Relaxed crystal structures

NaLi2LaBi2 (P-3m1), relaxed in r2SCAN+rVV10:
{"group": "P-3m1", "cell": {"a": 4.798, "c": 7.708}, "sites": [["Na", "1a", 0, 0, 0], ["Li", "2d", "1/3", "2/3", 0.1539], ["La", "1b", 0, 0, 0.5], ["Bi", "2d", "1/3", "2/3", 0.749]]}
